Relaxed structures from a DFT study of Cl on O's site in a stack of amorphous SiO2 between Mo(110) electrodes with 1.8 more O per nm²

They can include metastable forms and reference structures, such as a clean host or a free molecule. Learned potentials proposed many of the starting structures, and made any amorphous part.

A periodic cell (ClMo80O87Si42), relaxed in r2SCAN:
210
Lattice="10.3305 0 0 -0.961 10.8722 0 0.6395 -0.0669 28.3016" pbc="T T T"
Mo 0.266 2.446 0.004
Mo 5.143 6.439 0.037
Mo 7.403 8.555 0.046
Mo 8.184 0.467 0.131
Mo 2.98 1.716 0.097
Mo 8.023 3.097 0.05
Mo 5.347 3.766 0.056
Mo 2.802 4.289 0.054
Mo 7.763 5.87 0.106
Mo 2.478 7.191 0.062
Mo -0.073 7.774 0.08
Mo -0.427 10.687 0.051
Mo 2.131 9.855 0.16
Mo 9.399 1.38 2.215
Mo 6.753 2.093 2.24
Mo 1.483 3.417 2.227
Mo 9.17 4.099 2.232
Mo 6.54 4.777 2.226
Mo 3.904 5.458 2.194
Mo 8.937 6.802 2.201
Mo 6.262 7.507 2.192
Mo 3.659 8.162 2.23
Mo 1.015 8.863 2.239
Mo 8.704 9.517 2.183
Mo 6.043 10.247 2.197
Mo 3.45 10.864 2.176
Mo 1.703 0.718 2.271
Mo 4.165 2.72 2.251
Mo 1.248 6.122 2.254
Mo 8.215 0.372 4.444
Mo 7.992 3.077 4.448
Mo 5.09 6.474 4.438
Mo -0.197 7.839 4.446
Mo 7.494 8.518 4.428
Mo 4.855 9.19 4.44
Mo 5.579 1.046 4.47
Mo 2.932 1.705 4.465
Mo 0.277 2.422 4.479
Mo 5.33 3.762 4.485
Mo 2.703 4.423 4.472
Mo 0.05 5.124 4.476
Mo 7.731 5.796 4.451
Mo 2.47 7.137 4.463
Mo 2.217 9.868 4.462
Mo -0.436 10.576 4.461
Mo 4.394 0.019 6.649
Mo 6.303 7.503 6.644
Mo 1.031 8.865 6.642
Mo 1.692 0.72 6.702
Mo 9.401 1.377 6.715
Mo 6.752 2.068 6.735
Mo 1.469 3.405 6.697
Mo 9.155 4.119 6.716
Mo 6.513 4.762 6.661
Mo 1.232 6.135 6.711
Mo 8.919 6.839 6.672
Mo 3.663 8.137 6.687
Mo 8.704 9.548 6.695
Mo 6.063 10.19 6.667
Mo 4.115 2.73 6.772
Mo 3.881 5.427 6.753
Mo 8.245 0.447 8.847
Mo 5.686 0.935 8.846
Mo 0.011 5.118 8.825
Mo 7.688 5.862 8.835
Mo 5.164 6.44 8.768
Mo -0.226 7.878 8.847
Mo 4.851 9.23 8.795
Mo 2.21 9.881 8.758
Mo 3.003 1.649 8.85
Mo 0.231 2.517 8.928
Mo 7.92 3.137 8.875
Mo 2.54 4.44 8.949
Mo 7.393 8.548 8.941
Mo -0.396 10.414 8.879
Mo 2.485 7.284 8.962
Mo 5.428 3.865 9.297
O 1.853 2.793 10.041
O 9.838 0.712 10.341
O 9.347 6.314 10.288
O 4.104 7.022 10.49
Cl 4.58 1.9 10.806
Si 1.158 8.743 10.832
O 7.055 8.446 10.858
Si 4.333 5.448 11.015
O 2.747 5.035 11.345
Si 6.491 4.213 11.758
Si 9.758 6.514 11.891
O 0.643 7.604 11.903
O 1.667 9.893 11.882
Si 9.737 0.658 11.987
O 8.137 4.588 12.13
O 5.362 5.332 12.301
O 0.247 5.162 12.376
Si 7.583 8.612 12.365
O 8.825 1.901 12.451
O 8.319 10.067 12.475
O 0.852 0.914 12.592
Si 1.8 4.743 12.632
O 8.56 7.32 12.676
O 6.626 3.078 13.02
O 3.973 9.917 13.004
O 1.994 3.199 13.056
Si 8.261 3.255 13.147
Si 2.388 10.135 13.297
O 6.363 8.699 13.431
Si 1.716 1.727 13.662
O 3.022 0.777 13.849
O 2.373 5.645 13.826
Si 5.08 9.418 14.084
O 1.938 9.063 14.449
O 9.11 3.514 14.527
O 5.453 10.779 14.883
O 0.895 1.971 15.05
O 4.358 8.356 15.073
O 5.388 2.423 15.42
Si 2.337 5.358 15.413
Si 10.319 3.207 15.624
Si 2.829 8.345 15.615
O 0.986 4.503 15.794
O 3.699 4.55 15.772
Si 6.233 1.113 15.913
O 2.326 6.857 16.036
O 7.729 1.544 16.31
Si 4.899 3.655 16.364
O 6.248 4.496 16.779
O 2.756 9.26 16.946
O 9.733 2.778 17.101
O 5.519 0.647 17.291
O 5.205 6.826 17.331
Si 8.675 1.62 17.606
O 4.301 3.003 17.725
O 0.329 9.813 17.719
Si 6.373 5.738 17.811
O 9.389 0.197 17.861
O 7.925 6.199 18.034
Si 1.883 10.013 18.057
O 3.122 0.727 18.212
Si 4.527 1.504 18.258
Si 9.372 10.051 18.658
Si 4.44 6.665 18.791
O 8.687 8.594 18.836
O 2.877 6.212 18.887
O 7.802 1.845 18.985
O 0.165 6.617 19.081
Si 8.896 7.008 19.095
O 5.56 5.524 19.253
O 4.672 8.061 19.531
O 2.221 9.387 19.487
O 5.235 1.569 19.71
Si 1.569 6.291 19.883
Si 6.765 1.153 20.055
O 5.844 10.395 20.074
O 9.808 10.696 20.092
O 8.332 6.69 20.572
O 1.385 4.896 20.689
Si 5.184 9.048 20.686
O 1.948 7.38 21.026
Si 2.315 8.959 21.025
O 6.353 8.308 21.515
O 7.086 1.654 21.553
O 3.821 9.304 21.562
Si -0.202 10.517 21.677
Si 7.351 7.054 21.784
O 1.178 9.702 21.887
Si 1.267 4.35 22.203
O 6.489 5.771 22.189
O 10.271 3.41 22.333
O 8.815 9.769 22.267
O 0.991 1.018 22.495
O 2.522 3.368 22.611
Si 7.4 1.549 23.12
O 8.218 7.427 23.1
Si 10.345 2.062 23.25
O 4.897 4.176 23.252
O 1.239 5.575 23.274
O 8.961 1.235 23.368
Si 5.768 5.48 23.59
Si 8.383 8.95 23.589
O 7.235 2.997 23.784
Si 3.563 3.513 23.84
O 6.473 0.479 23.906
O 4.832 6.692 24.071
O 7.05 9.362 24.411
O 9.666 9.061 24.576
O 3.986 2.231 24.74
O 0.462 2.546 24.738
O 4.349 9.102 24.734
O 6.825 5.247 24.822
Si 1.766 5.637 24.827
O 2.95 4.543 24.921
Si 5.655 10.07 24.897
O 2.446 7.121 25.071
Si 7.24 3.736 25.2
Si 4.034 7.566 25.163
O 0.477 5.072 25.704
O 8.652 3.571 25.991
O 6.065 3.093 26.139
Si 10.371 3.454 26.062
Si 9.776 8.987 26.154
Si 4.509 2.365 26.312
O 5.717 10.446 26.481
O 4.61 7.402 26.713
O 9.292 7.564 26.828
O 0.919 9.274 26.788
O 8.823 10.073 26.95
O 2.485 5.55 27.234
Mo 6.167 0.858 28.238
Mo 5.519 9.082 28.156
Mo 0.79 5.071 28.29

A periodic cell (ClMo80O87Si42), relaxed in r2SCAN:
210
Lattice="10.3305 0 0 -0.961 10.8722 0 0.6395 -0.0669 28.3016" pbc="T T T"
Mo 0.244 2.44 0.03
Mo 0.135 5.132 0.014
Mo 2.961 1.712 0.112
Mo 8.005 3.088 0.08
Mo 5.34 3.751 0.09
Mo 2.788 4.27 0.086
Mo 7.755 5.856 0.143
Mo 5.124 6.424 0.078
Mo 2.453 7.176 0.094
Mo -0.089 7.759 0.13
Mo 7.375 8.55 0.086
Mo -0.447 10.68 0.082
Mo 8.161 0.451 0.167
Mo 2.109 9.854 0.206
Mo 3.889 5.444 2.228
Mo 8.915 6.78 2.245
Mo 6.242 7.492 2.227
Mo 8.685 9.505 2.229
Mo 6.021 10.236 2.235
Mo 3.433 10.854 2.204
Mo 1.681 0.713 2.311
Mo 9.379 1.369 2.254
Mo 6.738 2.079 2.281
Mo 4.149 2.707 2.284
Mo 1.462 3.405 2.259
Mo 9.151 4.081 2.271
Mo 6.524 4.761 2.266
Mo 1.23 6.106 2.291
Mo 3.639 8.149 2.262
Mo 0.993 8.854 2.275
Mo 8.194 0.359 4.487
Mo 5.56 1.031 4.511
Mo 2.907 1.69 4.505
Mo 0.242 2.415 4.543
Mo 7.971 3.055 4.502
Mo 5.31 3.742 4.52
Mo 2.675 4.407 4.51
Mo 0.028 5.099 4.518
Mo 7.714 5.768 4.504
Mo 5.067 6.454 4.476
Mo 2.444 7.12 4.49
Mo -0.221 7.818 4.489
Mo 7.467 8.501 4.461
Mo 4.839 9.171 4.479
Mo 2.194 9.855 4.497
Mo -0.469 10.565 4.506
Mo 4.364 0 6.68
Mo 6.51 4.727 6.72
Mo 8.902 6.823 6.699
Mo 6.301 7.467 6.697
Mo 3.635 8.118 6.715
Mo 1.008 8.851 6.667
Mo 8.67 9.542 6.729
Mo 6.029 10.16 6.702
Mo 1.657 0.715 6.756
Mo 9.354 1.375 6.818
Mo 6.728 2.03 6.777
Mo 4.082 2.71 6.785
Mo 1.444 3.376 6.752
Mo 9.113 4.08 6.828
Mo 3.846 5.419 6.757
Mo 1.21 6.1 6.755
Mo -0.006 5.11 8.847
Mo 5.143 6.427 8.783
Mo 4.825 9.209 8.837
Mo 2.197 9.873 8.779
Mo 8.197 0.376 8.9
Mo 5.68 0.922 8.881
Mo 2.943 1.636 8.887
Mo -0.268 7.839 8.857
Mo -0.42 10.374 8.923
Mo 2.511 4.374 8.995
Mo 2.452 7.264 8.971
Mo 7.355 8.529 8.956
Mo 0.205 2.454 9.146
Mo 5.272 3.759 9.098
Mo 7.633 5.748 9.079
Mo 7.934 3.203 9.173
O 1.893 2.756 10.158
O 9.375 6.339 10.334
O 9.745 0.484 10.423
O 4.022 7.019 10.49
Cl 4.618 1.913 10.841
Si 1.107 8.752 10.803
Si 4.172 5.413 10.912
O 7.07 8.339 10.887
O 9.355 3.134 10.989
Si 6.601 4.585 11.211
O 2.598 5.05 11.291
O 1.621 9.929 11.822
Si 9.799 6.563 11.922
O 0.62 7.678 11.971
Si 9.651 0.401 12.073
O 5.287 5.194 12.091
O 0.171 5.18 12.42
Si 7.58 8.442 12.4
O 7.43 3.919 12.492
O 0.71 0.955 12.637
O 8.461 1.367 12.615
Si 8.764 2.991 12.55
Si 1.73 4.717 12.618
O 8.521 9.755 12.563
O 8.489 7.1 12.72
O 3.955 9.794 12.888
O 1.97 3.18 13.017
Si 2.393 10.102 13.218
O 6.347 8.622 13.427
Si 1.74 1.689 13.617
O 3.071 0.77 13.701
O 2.377 5.652 13.744
O 9.486 3.287 14.049
Si 5.053 9.374 14.013
O 1.935 9.085 14.418
O 5.381 10.791 14.719
O 4.343 8.353 15.046
O 1.104 1.895 15.097
O 5.513 2.492 15.273
Si 2.361 5.354 15.331
Si 0.082 3.133 15.424
Si 2.814 8.343 15.584
O 1.02 4.471 15.67
O 3.753 4.581 15.652
Si 6.254 1.113 15.772
O 2.315 6.844 15.971
O 7.767 1.4 16.204
Si 4.962 3.692 16.239
O 6.281 4.553 16.7
O 9.683 2.793 16.868
O 2.751 9.224 16.935
O 5.487 0.659 17.124
O 5.201 6.861 17.324
Si 8.706 1.611 17.486
O 4.338 3.015 17.575
O 9.508 0.254 17.823
Si 6.372 5.763 17.772
O 0.365 9.739 17.788
O 7.915 6.241 18.021
Si 1.917 10.029 18.04
O 3.115 0.758 18.082
Si 4.532 1.518 18.12
Si 9.394 10.066 18.675
Si 4.441 6.66 18.781
O 7.815 1.835 18.87
O 2.868 6.237 18.868
O 8.655 8.632 18.855
O 0.151 6.652 19.07
Si 8.879 7.041 19.091
O 5.548 5.49 19.198
O 2.359 9.531 19.494
O 5.252 1.574 19.568
O 4.702 8.019 19.577
Si 1.561 6.338 19.866
Si 6.772 1.163 19.961
O 5.844 10.403 20.005
O 9.81 10.713 20.112
O 8.321 6.697 20.566
O 1.39 4.958 20.702
Si 5.216 9.066 20.678
O 1.94 7.462 20.97
Si 2.365 9.026 21.013
O 7.054 1.663 21.479
O 6.407 8.374 21.517
O 3.87 9.321 21.58
Si -0.172 10.545 21.693
Si 7.356 7.082 21.785
O 1.232 9.768 21.881
Si 1.271 4.392 22.209
O 6.45 5.825 22.185
O 10.276 3.451 22.326
O 8.876 9.768 22.308
O 1.006 1.055 22.497
O 2.521 3.403 22.614
Si 7.38 1.543 23.054
O 8.232 7.426 23.103
Si 10.334 2.092 23.228
O 8.95 1.261 23.274
O 4.891 4.193 23.26
O 1.242 5.608 23.29
Si 5.766 5.494 23.597
Si 8.406 8.943 23.611
O 6.485 0.447 23.849
O 7.198 2.964 23.776
Si 3.559 3.529 23.85
O 4.835 6.686 24.127
O 7.07 9.364 24.427
O 9.674 9.025 24.62
O 3.977 2.242 24.748
O 0.425 2.55 24.731
O 4.357 9.101 24.748
O 6.849 5.234 24.799
Si 1.758 5.645 24.848
O 2.94 4.549 24.937
Si 5.665 10.073 24.891
O 2.442 7.126 25.109
Si 7.226 3.714 25.187
Si 4.028 7.575 25.198
O 0.466 5.068 25.715
O 8.632 3.55 25.99
O 6.045 3.109 26.147
Si 10.349 3.449 26.067
Si 9.762 8.963 26.198
Si 4.498 2.365 26.325
O 5.712 10.461 26.475
O 4.59 7.423 26.758
O 0.903 9.249 26.838
O 9.263 7.549 26.88
O 8.819 10.066 26.985
O 2.474 5.53 27.263
Mo 5.518 9.075 28.167
Mo 6.154 0.846 28.261

A periodic cell (ClMo80O87Si42), relaxed in r2SCAN:
210
Lattice="10.3305 0 0 -0.961 10.8722 0 0.6395 -0.0669 28.3016" pbc="T T T"
Mo 0.262 2.494 -0.002
Mo 8.017 3.152 0.043
Mo 5.338 3.827 0.044
Mo 2.788 4.349 0.038
Mo 5.128 6.493 0.018
Mo 2.472 7.249 0.047
Mo 7.39 8.608 0.032
Mo -0.435 10.734 0.032
Mo 8.18 0.519 0.118
Mo 2.966 1.772 0.092
Mo 7.759 5.927 0.094
Mo -0.08 7.834 0.055
Mo 2.125 9.917 0.151
Mo 4.405 0.047 2.164
Mo 9.395 1.435 2.208
Mo 6.753 2.149 2.225
Mo 4.164 2.783 2.228
Mo 1.473 3.48 2.21
Mo 9.164 4.159 2.22
Mo 6.534 4.846 2.207
Mo 3.894 5.519 2.177
Mo 1.235 6.186 2.238
Mo 8.926 6.868 2.19
Mo 6.253 7.573 2.175
Mo 3.649 8.225 2.221
Mo 1 8.923 2.224
Mo 8.704 9.579 2.171
Mo 6.038 10.304 2.183
Mo 1.698 0.776 2.264
Mo 8.214 0.43 4.439
Mo 5.581 1.103 4.446
Mo 2.925 1.769 4.447
Mo 7.986 3.142 4.428
Mo 2.695 4.493 4.441
Mo 7.727 5.868 4.432
Mo 5.079 6.544 4.43
Mo 2.457 7.217 4.443
Mo -0.201 7.912 4.447
Mo 7.481 8.593 4.424
Mo 4.851 9.256 4.431
Mo 0.272 2.48 4.47
Mo 5.329 3.827 4.453
Mo 0.044 5.197 4.456
Mo 2.21 9.938 4.458
Mo -0.447 10.637 4.454
Mo 4.391 0.077 6.624
Mo 6.511 4.839 6.637
Mo 6.296 7.579 6.627
Mo 1.707 0.781 6.712
Mo 9.409 1.443 6.729
Mo 6.763 2.121 6.691
Mo 4.119 2.799 6.697
Mo 1.472 3.483 6.674
Mo 9.14 4.182 6.686
Mo 3.867 5.533 6.686
Mo 1.234 6.195 6.706
Mo 8.899 6.913 6.659
Mo 3.653 8.219 6.683
Mo 1.027 8.934 6.653
Mo 8.697 9.625 6.724
Mo 6.055 10.274 6.693
Mo 3.013 1.677 8.776
Mo 7.946 3.198 8.814
Mo 0.011 5.159 8.79
Mo 7.703 5.957 8.797
Mo 5.154 6.53 8.774
Mo 4.861 9.321 8.77
Mo 2.216 9.966 8.78
Mo 8.254 0.546 8.907
Mo 5.648 1.132 8.856
Mo 0.263 2.62 8.886
Mo 5.287 3.931 8.874
Mo 2.603 4.441 8.939
Mo 2.52 7.312 8.949
Mo -0.233 7.945 8.855
Mo -0.429 10.453 8.935
Mo 7.367 8.617 8.975
O 1.892 2.754 10.017
O 9.364 6.312 10.294
O 9.667 0.514 10.535
O 4.195 6.915 10.599
Si 1.197 8.677 10.818
Si 4.332 5.295 10.918
O 7.148 8.473 10.918
O 2.751 4.961 11.365
Cl 5.411 2.015 11.498
O 1.727 9.862 11.831
O 7.984 3.779 11.916
Si 9.821 6.493 11.873
O 0.655 7.605 11.965
Si 9.706 0.41 12.165
O 5.332 4.923 12.227
Si 6.371 3.705 12.333
O 0.22 5.089 12.334
Si 7.64 8.455 12.44
Si 1.782 4.674 12.632
O 0.796 0.92 12.671
O 8.525 7.074 12.693
O 8.566 9.77 12.688
O 8.611 1.398 12.87
O 4.039 9.843 13.001
O 2.003 3.14 13.074
Si 2.446 10.07 13.25
Si 8.366 2.918 13.356
O 6.402 8.61 13.486
Si 1.779 1.662 13.686
O 3.094 0.72 13.772
O 6.808 3.195 13.832
O 2.309 5.571 13.857
Si 5.109 9.335 14.117
O 1.966 9.006 14.397
O 9.416 3.388 14.486
O 5.418 10.683 14.974
O 4.36 8.265 15.076
O 1.122 1.88 15.166
O 5.208 2.263 15.53
Si 2.361 5.316 15.45
Si 2.825 8.306 15.596
Si 0.166 3.089 15.706
O 3.736 4.522 15.789
O 1.07 4.428 15.932
Si 6.181 1.032 15.99
O 2.326 6.825 16.046
O 7.673 1.562 16.307
Si 4.848 3.56 16.444
O 6.232 4.348 16.858
O 2.735 9.271 16.89
O 9.784 2.644 17.11
O 5.216 6.709 17.326
O 5.547 0.594 17.419
Si 8.652 1.549 17.59
O 0.304 9.845 17.655
O 9.289 0.083 17.806
O 4.227 2.947 17.813
Si 6.374 5.629 17.846
Si 1.856 9.96 18.04
O 7.928 6.093 18.05
O 3.143 0.643 18.336
Si 4.524 1.458 18.358
Si 9.338 9.996 18.604
Si 4.448 6.61 18.79
O 8.714 8.512 18.773
O 2.886 6.157 18.896
O 7.821 1.805 18.984
O 0.167 6.536 19.08
Si 8.901 6.935 19.087
O 5.562 5.482 19.297
O 2.125 9.196 19.417
O 4.68 8.04 19.468
O 5.261 1.576 19.79
Si 1.571 6.222 19.887
O 9.749 10.66 20.039
Si 6.795 1.124 20.073
O 5.837 10.367 20.071
O 8.329 6.677 20.571
O 1.387 4.822 20.681
Si 5.16 9.015 20.651
O 1.937 7.299 21.049
Si 2.265 8.884 20.984
O 6.312 8.266 21.495
O 3.772 9.275 21.486
O 7.183 1.619 21.552
Si -0.249 10.49 21.626
Si 7.338 7.038 21.778
O 1.126 9.658 21.815
Si 1.26 4.306 22.205
O 6.496 5.746 22.192
O 8.762 9.763 22.229
O 10.26 3.373 22.343
O 0.963 0.983 22.455
O 2.514 3.329 22.621
Si 7.423 1.536 23.132
O 8.201 7.431 23.091
O 4.883 4.175 23.247
Si 10.354 2.028 23.263
O 1.233 5.543 23.259
O 8.97 1.21 23.447
Si 5.763 5.472 23.59
Si 8.351 8.959 23.57
O 7.234 2.993 23.767
Si 3.559 3.503 23.844
O 6.452 0.481 23.881
O 4.836 6.694 24.065
O 7.016 9.358 24.393
O 9.637 9.106 24.55
O 3.994 2.227 24.742
O 0.501 2.529 24.737
O 4.321 9.11 24.699
O 6.818 5.237 24.821
Si 1.76 5.631 24.811
O 2.946 4.54 24.92
Si 5.626 10.075 24.875
O 2.435 7.122 25.03
Si 4.018 7.574 25.139
Si 7.248 3.726 25.187
O 0.472 5.069 25.689
O 8.665 3.557 25.962
O 6.08 3.08 26.136
Si 10.384 3.447 26.052
Si 9.757 9.04 26.13
Si 4.513 2.38 26.311
O 5.685 10.468 26.453
O 4.588 7.436 26.692
O 9.274 7.619 26.808
O 0.903 9.323 26.757
O 8.814 10.133 26.927
O 2.461 5.608 27.22
Mo 5.51 9.142 28.137
Mo 6.173 0.908 28.223
Mo 0.768 5.129 28.28

A periodic cell (ClMo80O87Si42), relaxed in r2SCAN:
210
Lattice="10.3305 0 0 -0.961 10.8722 0 0.6395 -0.0669 28.3016" pbc="T T T"
Mo 8.03 3.052 0.05
Mo 5.147 6.396 0.037
Mo -0.428 10.647 0.046
Mo 8.185 0.425 0.129
Mo 2.986 1.676 0.091
Mo 5.349 3.721 0.069
Mo 2.803 4.241 0.063
Mo 7.767 5.829 0.096
Mo 2.486 7.148 0.065
Mo -0.064 7.732 0.085
Mo 7.4 8.509 0.051
Mo 2.13 9.819 0.165
Mo 9.407 1.337 2.215
Mo 6.76 2.048 2.244
Mo 1.486 3.374 2.22
Mo 9.174 4.054 2.23
Mo 6.547 4.735 2.228
Mo 3.911 5.417 2.202
Mo 8.939 6.755 2.203
Mo 6.268 7.463 2.192
Mo 3.667 8.118 2.23
Mo 1.023 8.821 2.238
Mo 8.713 9.47 2.188
Mo 6.05 10.203 2.199
Mo 3.463 10.818 2.172
Mo 1.707 0.677 2.273
Mo 4.171 2.674 2.25
Mo 1.253 6.079 2.257
Mo 8.223 0.323 4.441
Mo 7.993 3.028 4.447
Mo 5.092 6.426 4.445
Mo -0.196 7.787 4.45
Mo 7.493 8.469 4.434
Mo 5.585 0.996 4.473
Mo 2.936 1.654 4.46
Mo 0.271 2.379 4.488
Mo 5.335 3.716 4.483
Mo 2.703 4.376 4.468
Mo 0.052 5.075 4.473
Mo 7.734 5.746 4.461
Mo 2.468 7.093 4.46
Mo 4.868 9.133 4.45
Mo 2.223 9.816 4.457
Mo -0.438 10.526 4.463
Mo 1.038 8.816 6.631
Mo 3.443 10.833 6.645
Mo 1.7 0.671 6.7
Mo 9.397 1.333 6.727
Mo 6.761 2.005 6.718
Mo 4.116 2.684 6.748
Mo 1.465 3.356 6.694
Mo 6.523 4.715 6.664
Mo 3.866 5.393 6.723
Mo 1.235 6.078 6.712
Mo 8.929 6.798 6.671
Mo 6.327 7.433 6.693
Mo 3.667 8.085 6.697
Mo 8.709 9.506 6.687
Mo 6.066 10.129 6.678
Mo 9.135 4.072 6.752
Mo 5.705 0.874 8.847
Mo 3 1.577 8.837
Mo -0.019 5.067 8.818
Mo 5.129 6.362 8.786
Mo -0.231 7.819 8.829
Mo 4.88 9.208 8.847
Mo 2.242 9.83 8.751
Mo 8.26 0.393 8.858
Mo 0.234 2.433 8.947
Mo 7.879 3.109 8.919
Mo 2.476 7.214 8.933
Mo 7.405 8.494 8.907
Mo -0.377 10.355 8.873
Mo 5.227 3.73 9.009
Mo 2.501 4.34 8.957
Mo 7.622 5.665 9.097
O 1.862 2.695 10.046
O 9.95 0.673 10.324
O 9.368 6.349 10.275
O 3.995 6.92 10.491
Cl 4.669 1.909 10.796
O 6.823 8.376 10.788
Si 1.156 8.812 10.818
Si 4.081 5.315 10.915
Si 6.726 4.63 11.28
O 2.531 4.977 11.364
O 1.734 9.955 11.818
Si 9.747 6.63 11.877
O 0.619 7.704 11.912
Si 9.709 0.606 11.978
O 5.258 5.013 12.006
O 8.876 1.944 12.246
Si 7.409 8.584 12.285
O 8.136 10.032 12.302
O 0.051 5.221 12.387
O 7.58 4.088 12.555
O 8.448 7.319 12.563
Si 1.575 4.677 12.662
O 0.709 0.685 12.85
O 1.656 3.107 12.953
O 3.996 9.979 13.02
Si 2.417 10.218 13.27
O 6.268 8.614 13.408
Si 8.169 2.823 13.45
O 3.051 0.881 13.728
Si 1.639 1.675 13.72
O 2.231 5.524 13.838
O 7.068 1.879 14.044
Si 5.048 9.403 14.141
O 1.885 9.19 14.422
O 9.271 3.36 14.554
O 4.238 8.27 14.984
O 5.464 10.633 15.042
O 1.05 1.946 15.202
O 5.242 2.63 15.338
Si 6.366 1.352 15.55
Si 2.25 5.396 15.456
Si 2.738 8.387 15.575
Si 10.386 3.139 15.748
O 0.969 4.492 15.91
O 3.672 4.762 15.851
O 2.121 6.933 15.947
O 7.751 1.669 16.381
Si 4.844 3.774 16.376
O 6.231 4.578 16.786
O 2.736 9.249 16.937
O 5.539 0.871 17.012
O 9.815 2.733 17.227
O 5.241 6.928 17.319
Si 8.664 1.625 17.665
O 4.26 3.119 17.741
O 0.331 9.842 17.743
Si 6.384 5.813 17.803
O 9.339 0.171 17.896
O 7.944 6.248 18.026
Si 1.896 10.08 18.023
O 3.149 0.783 18.056
Si 4.571 1.562 18.063
Si 9.373 10.074 18.678
O 2.893 6.29 18.837
Si 4.455 6.762 18.758
O 8.715 8.611 18.909
O 7.851 1.869 19.081
O 0.179 6.624 19.07
Si 8.914 7.021 19.102
O 5.573 5.637 19.257
O 4.652 8.159 19.508
O 2.252 9.531 19.491
O 5.228 1.512 19.559
Si 1.599 6.339 19.846
Si 6.724 1.182 20.042
O 9.818 10.738 20.108
O 5.901 10.431 20.164
O 8.351 6.658 20.577
O 1.452 4.946 20.674
Si 5.196 9.082 20.696
O 1.96 7.446 20.976
Si 2.339 9.024 21
O 6.341 8.271 21.504
O 6.879 1.734 21.568
O 3.838 9.329 21.585
Si -0.18 10.534 21.678
Si 7.35 7.031 21.765
O 1.203 9.734 21.9
Si 1.296 4.372 22.165
O 6.503 5.742 22.205
O 10.295 3.44 22.279
O 8.851 9.76 22.278
O 1 1.03 22.517
O 2.538 3.382 22.598
Si 7.345 1.578 23.082
O 8.202 7.413 23.096
O 8.92 1.257 23.195
Si 10.307 2.083 23.181
O 4.918 4.154 23.295
O 1.248 5.579 23.266
Si 5.777 5.473 23.6
Si 8.39 8.932 23.573
O 7.269 3 23.826
Si 3.563 3.503 23.836
O 6.478 0.5 23.941
O 4.831 6.681 24.078
O 7.066 9.373 24.408
O 9.664 9.007 24.585
O 3.968 2.21 24.738
O 0.354 2.553 24.702
Si 1.767 5.627 24.812
O 4.363 9.097 24.754
O 2.938 4.52 24.926
O 6.813 5.253 24.859
Si 5.671 10.07 24.893
O 2.453 7.104 25.094
Si 7.228 3.742 25.228
Si 4.039 7.559 25.164
O 0.481 5.067 25.71
Si 10.351 3.451 26.043
O 8.629 3.605 26.057
O 6.048 3.08 26.155
Si 9.775 8.934 26.155
Si 4.502 2.326 26.298
O 5.735 10.422 26.494
O 4.613 7.388 26.725
O 9.289 7.517 26.847
O 0.915 9.222 26.799
O 8.832 10.025 26.965
O 2.5 5.506 27.246
Mo 5.53 9.037 28.143
Mo 6.174 0.821 28.236
Mo 0.905 2.341 28.294
Mo 0.796 5.035 28.284
